Relaxed surfaces of Fe2Al (P-3m1)

Miller indices refer to the conventional cell with roughly a = 4.1 Å, c = 2.6 Å. A slab's termination, or an adsorbate's site, needn't be the most stable one. Unless it was free, the lattice is the bulk crystal's, which may come from another functional.

A (11-20) slab (5 Al and 10 Fe atoms, net moment 25.4 μB), relaxed in r2SCAN:
15
Lattice="2.5559 0 0 0 7.0774 0 0 0 22.3123" pbc="T T F"
Al 0 0 7.053
Fe 1.496 2.34 7.07
Fe 1.06 4.738 7.07
Fe 0.95 1.179 9.123
Al 0 3.539 9.103
Fe 1.606 5.898 9.123
Al 0 0 11.156
Fe 1.604 2.361 11.156
Fe 0.952 4.716 11.156
Fe 0.95 1.179 13.19
Al 0 3.539 13.209
Fe 1.606 5.898 13.19
Fe 1.496 2.34 15.242
Fe 1.06 4.738 15.242
Al 0 0 15.26

A (11-20) slab with H added as an adsorbate (15 Al, 30 Fe and 1 H atoms, net moment 75.8 μB), relaxed in r2SCAN with the first 27 atoms held:
46
Lattice="2.5559 7.0774 0 -7.6676 0 0 0 0 22.3123" pbc="T T F"
Al -5.112 0 5.803
Al -2.556 0 5.803
Al 0 0 5.803
Fe -6.171 2.34 5.82
Fe -3.616 2.34 5.82
Fe -1.06 2.34 5.82
Fe -4.052 4.738 5.82
Fe -1.496 4.738 5.82
Fe 1.06 4.738 5.82
Fe -6.718 1.179 7.873
Fe -4.162 1.179 7.873
Fe -1.606 1.179 7.873
Al -5.112 3.539 7.853
Al -2.556 3.539 7.853
Al 0 3.539 7.853
Fe -3.506 5.898 7.873
Fe -0.95 5.898 7.873
Fe 1.606 5.898 7.873
Al -5.112 0 9.906
Al -2.556 0 9.906
Al 0 0 9.906
Fe -6.063 2.361 9.906
Fe -3.507 2.361 9.906
Fe -0.952 2.361 9.906
Fe -4.16 4.716 9.906
Fe -1.604 4.716 9.906
Fe 0.952 4.716 9.906
Fe -6.709 1.187 11.945
Fe -4.155 1.178 11.933
Fe -1.595 1.188 11.941
Al 0.001 3.538 11.931
Fe -3.512 5.898 11.934
Fe -0.957 5.889 11.945
Fe 1.596 5.888 11.942
Al -5.114 3.532 11.976
Al -2.553 3.544 11.976
Al -5.111 -0.001 13.991
Al -2.552 0.003 13.996
Fe -6.219 2.337 14.02
Fe -3.653 2.33 13.99
Fe -1.093 2.328 14.003
Fe -4.013 4.746 13.993
Fe -1.446 4.739 14.021
Fe 1.093 4.748 14.002
Al 2.554 7.074 13.995
H -0.002 3.541 14.835

A (11-20) slab with CH3 added as an adsorbate (15 Al, 1 C, 30 Fe and 3 H atoms, net moment 75.7 μB), relaxed in r2SCAN with the first 27 atoms held:
49
Lattice="2.5559 7.0774 0 -7.6676 0 0 0 0 22.3123" pbc="T T F"
Al -5.112 0 5.803
Al -2.556 0 5.803
Al 0 0 5.803
Fe -6.171 2.34 5.82
Fe -3.616 2.34 5.82
Fe -1.06 2.34 5.82
Fe -4.052 4.738 5.82
Fe -1.496 4.738 5.82
Fe 1.06 4.738 5.82
Fe -6.718 1.179 7.873
Fe -4.162 1.179 7.873
Fe -1.606 1.179 7.873
Al -5.112 3.539 7.853
Al -2.556 3.539 7.853
Al 0 3.539 7.853
Fe -3.506 5.898 7.873
Fe -0.95 5.898 7.873
Fe 1.606 5.898 7.873
Al -5.112 0 9.906
Al -2.556 0 9.906
Al 0 0 9.906
Fe -6.063 2.361 9.906
Fe -3.507 2.361 9.906
Fe -0.952 2.361 9.906
Fe -4.16 4.716 9.906
Fe -1.604 4.716 9.906
Fe 0.952 4.716 9.906
Fe -4.155 1.184 11.935
Fe -1.594 1.183 11.929
Al -5.111 3.537 11.939
Al -2.556 3.543 11.947
Fe -0.965 5.894 11.938
Fe 1.587 5.89 11.946
Fe -6.698 1.202 11.952
Al 0.003 3.55 11.964
Fe -3.525 5.887 11.96
Al -7.66 0.015 13.966
Al -5.114 0.005 13.987
Fe -3.566 2.308 13.963
Fe -1.058 2.34 13.973
Fe -6.159 2.37 14.035
Fe -4.096 4.722 14.025
Fe -1.516 4.733 13.987
Fe 1.056 4.741 14.03
Al 0.007 7.064 13.987
C -5.506 3.804 15.642
H -4.493 4.092 15.999
H -5.632 2.786 16.062
H 1.461 4.431 16.216

A (11-20) slab (15 Al and 30 Fe atoms, net moment 76 μB), relaxed in r2SCAN with the first 27 atoms held:
45
Lattice="2.5559 7.0774 0 -7.6676 0 0 0 0 22.3123" pbc="T T F"
Al -5.112 0 5.803
Al -2.556 0 5.803
Al 0 0 5.803
Fe -6.171 2.34 5.82
Fe -3.616 2.34 5.82
Fe -1.06 2.34 5.82
Fe -4.052 4.738 5.82
Fe -1.496 4.738 5.82
Fe 1.06 4.738 5.82
Fe -6.718 1.179 7.873
Fe -4.162 1.179 7.873
Fe -1.606 1.179 7.873
Al -5.112 3.539 7.853
Al -2.556 3.539 7.853
Al 0 3.539 7.853
Fe -3.506 5.898 7.873
Fe -0.95 5.898 7.873
Fe 1.606 5.898 7.873
Al -5.112 0 9.906
Al -2.556 0 9.906
Al 0 0 9.906
Fe -6.063 2.361 9.906
Fe -3.507 2.361 9.906
Fe -0.952 2.361 9.906
Fe -4.16 4.716 9.906
Fe -1.604 4.716 9.906
Fe 0.952 4.716 9.906
Fe -6.717 1.18 11.94
Fe -4.161 1.178 11.938
Fe -1.605 1.179 11.938
Fe -3.506 5.896 11.94
Fe -0.95 5.896 11.939
Fe 1.606 5.896 11.939
Al -5.111 3.537 11.96
Al -2.554 3.538 11.96
Al 0.001 3.538 11.96
Fe -6.179 2.337 13.993
Fe -3.622 2.335 13.989
Fe -1.067 2.336 13.99
Fe -4.044 4.738 13.994
Fe -1.486 4.739 13.992
Fe 1.068 4.739 13.99
Al -5.111 7.075 14.006
Al -2.554 7.077 14.005
Al 0.001 7.076 14.008
